Relaxed surfaces of ZnBeTe2 (Pmn21)

Miller indices refer to the conventional cell with roughly a = 4.1 Å, b = 14.4 Å, c = 6.8 Å. A slab's termination, or an adsorbate's site, needn't be the most stable one. Unless it was free, the lattice is the bulk crystal's, which may come from another functional.

A (100) slab (12 Be, 24 Te and 12 Zn atoms), relaxed in r2SCAN:
48
Lattice="6.839 0 0 0 14.4379 0 0 0 24.6166" pbc="T T F"
Te 0.775 0.517 6.738
Te 4.443 10.02 6.939
Te 4.199 3.345 7.079
Te 1.015 7.77 7.211
Zn 3.139 1.061 7.532
Zn 6.633 2.736 7.575
Be 6.665 9.737 7.731
Be 3.308 8.121 7.771
Zn 0.046 13.828 8.992
Zn 3.48 11.228 9.062
Te 4.257 13.776 9.116
Be 3.502 4.328 9.198
Te 1.014 4.401 9.172
Be 0.124 6.7 9.229
Te 4.42 6.631 9.296
Te 0.832 11.28 9.254
Te 0.841 0.624 11.199
Zn 3.459 0.654 11.272
Zn 0.048 3.137 11.278
Te 4.249 3.187 11.265
Te 0.995 7.798 11.291
Be 3.53 7.769 11.32
Be 0.073 10.1 11.312
Te 4.433 10.051 11.251
Be 3.492 4.338 13.304
Te 4.414 6.64 13.325
Be 0.11 6.669 13.296
Zn 3.467 11.301 13.338
Zn 0.04 13.784 13.344
Te 1.014 4.387 13.366
Te 0.83 11.251 13.352
Te 4.26 13.814 13.417
Te 1.001 7.807 15.321
Te 4.252 3.158 15.363
Be 3.544 7.737 15.388
Te 4.434 10.037 15.445
Be 0.083 10.11 15.419
Te 0.838 0.662 15.501
Zn 3.466 0.609 15.625
Zn 0.061 3.21 15.555
Be 6.727 6.317 16.846
Be 3.245 4.701 16.886
Zn 3.214 11.702 17.041
Zn 6.558 13.376 17.084
Te 4.435 6.668 17.405
Te 0.78 11.093 17.537
Te 1.024 4.418 17.678
Te 4.194 13.921 17.879

A (010) slab (4 Be, 8 Te and 4 Zn atoms), relaxed in r2SCAN with the first 8 atoms held:
16
Lattice="4.1426 0 0 0 6.839 0 0 0 26.2474" pbc="T T F"
Te 2.071 4.205 11.049
Zn 2.071 6.829 10.981
Be 0 3.449 12.193
Te 0 0.974 12.25
Be 0 0.057 14.515
Te 0 4.359 14.478
Te 2.071 0.94 15.621
Be 2.071 3.476 15.583
Te 0 4.047 6.947
Zn 0 6.392 7.776
Te 2.071 0.854 8.501
Zn 2.071 3.542 8.457
Te 2.071 4.411 17.863
Be 2.071 0.109 17.959
Zn 0 3.061 18.565
Te 0 0.646 19.215

A (110) slab (12 Be, 24 Te and 12 Zn atoms), relaxed in r2SCAN:
48
Lattice="6.839 0 0 0 15.0204 0 0 0 25.9902" pbc="T T F"
Te 0.763 11.79 7.091
Te 4.194 14.607 7.493
Zn 3.184 12.261 7.722
Zn 6.555 13.871 8.136
Te 0.973 8.027 8.257
Te 4.459 10.2 8.728
Be 3.222 8.17 8.865
Be 0.143 10.222 8.866
Te 0.997 4.251 9.019
Be 3.195 4.332 9.811
Be 0.219 6.395 9.887
Te 4.438 6.382 9.919
Zn 3.459 0.085 9.959
Te 0.835 0.082 10.123
Zn 0.074 2.561 10.751
Te 4.256 2.48 10.885
Zn 3.473 10.86 11.136
Te 0.837 10.82 11.164
Te 4.268 13.3 11.733
Zn 0.049 13.251 11.842
Te 1.005 6.926 12.191
Be 3.534 6.901 12.214
Be 0.083 9.14 12.795
Te 4.443 9.09 12.818
Be 3.503 3.024 13.195
Te 1.024 3.074 13.172
Te 4.424 5.238 13.8
Be 0.115 5.263 13.776
Zn 3.468 13.934 14.148
Te 0.848 13.885 14.257
Te 4.256 1.344 14.826
Zn 0.053 1.304 14.854
Te 0.837 9.684 15.106
Zn 3.493 9.603 15.239
Te 4.254 12.082 15.867
Zn 0.039 12.079 16.032
Te 1.018 5.783 16.072
Be 3.638 5.769 16.103
Be 6.615 7.832 16.179
Te 4.417 7.913 16.972
Be 3.563 1.942 17.124
Be 6.642 3.994 17.125
Te 1.04 1.964 17.262
Te 4.393 4.137 17.733
Zn 3.135 13.313 17.854
Zn 6.603 14.924 18.268
Te 0.774 12.577 18.497
Te 4.183 0.374 18.9

A (160) slab (20 Be, 40 Te and 20 Zn atoms), relaxed in r2SCAN with the first 16 atoms held:
80
Lattice="6.839 0 0 0 28.7448 0 0 0 22.9472" pbc="T T F"
Be 0.03 21.18 11.343
Te 4.394 21.152 11.293
Te 0.785 23.546 11.292
Zn 3.41 23.58 11.35
Be 3.476 16.432 11.415
Te 0.94 16.451 11.448
Te 4.232 28.417 11.43
Zn 6.834 28.393 11.388
Te 0.812 2.119 11.518
Be 0.057 14.104 11.532
Te 4.359 14.085 11.5
Zn 3.415 2.143 11.559
Zn 6.829 6.956 11.597
Be 3.449 9.356 11.605
Te 4.205 6.99 11.656
Te 0.974 9.384 11.654
Te 4.138 6.872 7.012
Te 4.388 28.31 6.977
Te 0.73 1.987 7.084
Te 0.721 9.651 7.051
Te 0.971 16.666 7.31
Te 4.371 21.095 7.338
Te 0.951 23.458 7.314
Te 4.127 14.003 7.394
Zn 3.177 1.683 7.736
Zn 6.524 7.42 7.721
Be 6.583 28.686 7.746
Zn 3.098 9.073 7.786
Zn 6.58 14.513 7.917
Be 6.652 21.47 7.934
Be 3.237 23.106 7.88
Be 3.184 16.102 7.963
Be 0.019 24.686 9.22
Te 4.382 24.754 9.177
Te 0.787 27.079 9.201
Zn 3.436 27.238 9.164
Zn 0.004 3.238 9.265
Zn 3.435 5.906 9.344
Be 3.493 19.965 9.331
Te 4.228 3.373 9.384
Te 0.8 5.775 9.385
Zn 0.037 10.498 9.438
Be 0.092 17.604 9.394
Te 4.366 17.62 9.405
Te 0.95 19.943 9.403
Be 3.459 12.95 9.508
Te 4.213 10.571 9.597
Te 0.971 12.962 9.589
Be 0.039 17.586 13.439
Te 4.391 17.573 13.358
Te 0.794 19.965 13.35
Te 4.369 10.593 13.544
Te 0.947 12.916 13.542
Zn 3.456 20.038 13.509
Be 0.073 10.571 13.616
Be 3.511 12.932 13.553
Zn 0.015 24.63 13.603
Te 4.219 24.761 13.562
Te 0.809 27.163 13.563
Te 4.207 3.457 13.747
Be 3.438 5.85 13.727
Zn 3.424 27.298 13.682
Zn 0.016 3.298 13.783
Te 0.962 5.781 13.77
Be 3.233 9.066 15.014
Be 6.603 14.434 14.984
Zn 3.161 16.023 15.03
Be 6.657 7.429 15.067
Zn 6.597 0.109 15.212
Be 3.164 1.85 15.201
Zn 6.517 21.463 15.161
Zn 3.104 23.116 15.226
Te 4.37 7.077 15.633
Te 0.951 9.441 15.609
Te 4.391 13.87 15.637
Te 0.708 16.533 15.553
Te 4.141 20.885 15.896
Te 0.718 23.664 15.935
Te 4.149 28.549 15.863
Te 0.968 2.226 15.97

A (120) slab (12 Be, 24 Te and 12 Zn atoms), relaxed in r2SCAN:
48
Lattice="6.839 0 0 0 16.6463 0 0 0 22.8534" pbc="T T F"
Te 0.707 1.626 6.843
Te 0.704 13.819 7.041
Te 0.991 5.927 7.143
Te 0.97 9.825 7.303
Zn 3.052 1.677 7.724
Zn 3.111 13.931 7.719
Be 3.176 5.835 7.943
Be 3.218 9.786 7.923
Zn 0.15 16.1 8.229
Zn 0.171 3.739 8.324
Te 4.457 11.789 8.289
Te 4.311 16.139 8.323
Be 0.145 11.846 8.393
Be 0.217 7.824 8.472
Te 4.429 7.799 8.525
Te 4.291 3.804 8.563
Te 1.001 7.781 10.832
Te 0.843 11.816 10.765
Zn 3.478 11.859 10.79
Te 0.862 16.183 10.79
Te 1.024 3.811 10.857
Be 3.502 3.774 10.929
Be 3.53 7.763 10.882
Zn 3.479 16.202 10.85
Be 0.083 9.78 11.925
Be 0.11 5.791 11.972
Te 4.42 5.772 12.022
Te 4.443 9.743 11.997
Zn 0.059 13.998 12.003
Zn 0.059 1.695 12.064
Te 4.262 1.737 12.088
Te 4.282 14.016 12.064
Te 1.01 5.754 14.328
Te 0.871 9.749 14.291
Be 3.637 5.73 14.381
Be 3.565 1.707 14.461
Zn 3.59 9.815 14.529
Te 0.891 14.061 14.53
Te 1.038 1.764 14.564
Zn 3.57 14.1 14.624
Be 6.638 3.768 14.93
Be 6.595 7.719 14.911
Zn 6.472 11.876 15.129
Zn 6.531 16.268 15.134
Te 4.39 3.729 15.551
Te 4.41 7.627 15.71
Te 4.123 16.381 15.813
Te 4.127 11.927 16.011
